Relaxed structures: R-3m CuInO2(11-20) on F-43m GaAs(110)

2 cells of CuInO2(11-20) on 3 of GaAs(110), with [2-201] along [1-1-2]; the film is strained by +4.9% and −2.4% in the plane and −0.4% along its normal. The learned potential PET-MAD placed the film on the substrate, for up to three pairs of terminations. DFT then relaxed up to 6 Å on each side of the interface, with the rest of the substrate held and the rest of the film rigid, and the same atoms of each slab alone.

The strained slab of R-3m CuInO2(11-20) alone (28 Cu, 28 In and 56 O atoms), relaxed in r2SCAN+rVV10:
112
Lattice="3.9949 5.6497 0 -7.9899 5.6497 0 0 0 34.56" pbc="T T F"
O -0.378 1.39 6.641
O -5.644 5.411 6.639
O 0.349 5.411 6.64
O -2.376 7.04 6.641
Cu -4.01 6.226 6.738
Cu 1.983 6.226 6.739
In -0.014 3.4 6.799
In -2.012 9.05 6.798
In -7.006 6.225 8.162
In -1.013 6.225 8.162
O 1.314 2.751 8.327
O -1.342 4.049 8.327
O -0.684 8.4 8.327
O -3.339 9.699 8.327
Cu -3.01 3.399 8.391
Cu -5.008 9.05 8.391
O -0.3 1.185 9.875
In -0.014 3.401 9.936
O -5.721 5.618 9.875
O 0.272 5.618 9.875
Cu -4.009 6.226 9.867
Cu 1.983 6.226 9.867
O -2.298 6.834 9.875
In -2.011 9.051 9.936
O 1.274 2.788 11.53
Cu -3.01 3.4 11.53
O -1.302 4.013 11.529
In -7.006 6.226 11.53
In -1.013 6.226 11.53
O -0.724 8.437 11.53
Cu -5.008 9.049 11.53
O -3.3 9.663 11.529
O -0.304 1.188 13.172
In -0.015 3.401 13.173
O -5.717 5.612 13.174
O 0.275 5.612 13.174
Cu -4.009 6.224 13.174
Cu 1.984 6.224 13.174
O -2.301 6.838 13.172
In -2.012 9.051 13.173
O 1.274 2.788 14.817
Cu -3.01 3.4 14.817
O -1.302 4.013 14.815
In -7.006 6.226 14.817
In -1.013 6.226 14.817
O -0.724 8.437 14.817
Cu -5.008 9.049 14.817
O -3.3 9.663 14.815
O -0.304 1.188 16.459
In -0.015 3.401 16.46
O -5.717 5.612 16.46
O 0.275 5.612 16.46
Cu -4.009 6.224 16.46
Cu 1.984 6.224 16.46
O -2.301 6.838 16.459
In -2.012 9.051 16.46
O 1.274 2.788 18.104
Cu -3.01 3.4 18.104
O -1.302 4.013 18.102
In -7.006 6.226 18.103
In -1.013 6.226 18.103
O -0.724 8.437 18.104
Cu -5.008 9.049 18.104
O -3.3 9.663 18.102
O -0.304 1.188 19.746
In -0.015 3.401 19.747
O -5.717 5.612 19.747
O 0.275 5.612 19.747
Cu -4.009 6.224 19.747
Cu 1.984 6.224 19.747
O -2.301 6.838 19.746
In -2.012 9.051 19.747
O 1.274 2.788 21.39
Cu -3.01 3.4 21.39
O -1.302 4.013 21.389
In -7.006 6.226 21.39
In -1.013 6.226 21.39
O -0.724 8.437 21.39
Cu -5.008 9.049 21.39
O -3.3 9.663 21.389
O -0.304 1.188 23.032
In -0.015 3.401 23.033
O -5.717 5.612 23.034
O 0.275 5.612 23.034
Cu -4.009 6.224 23.034
Cu 1.984 6.224 23.034
O -2.301 6.838 23.032
In -2.012 9.051 23.033
In -7.005 6.227 24.636
In -1.013 6.227 24.636
O 1.271 2.796 24.68
Cu -3.013 3.403 24.68
O -1.302 4.007 24.677
O -0.727 8.446 24.68
Cu -5.01 9.052 24.68
O -3.3 9.657 24.677
O -0.347 1.225 26.227
O -5.684 5.579 26.233
O 0.308 5.579 26.233
Cu -4.014 6.226 26.159
Cu 1.979 6.226 26.159
O -2.344 6.875 26.227
In -0.016 3.402 26.408
In -2.014 9.052 26.408
Cu -3.016 3.4 27.822
In -7.017 6.225 27.782
In -1.024 6.225 27.782
Cu -5.013 9.049 27.822
O 1.341 2.588 27.915
O -1.379 4.21 27.915
O -0.656 8.238 27.915
O -3.376 9.86 27.915
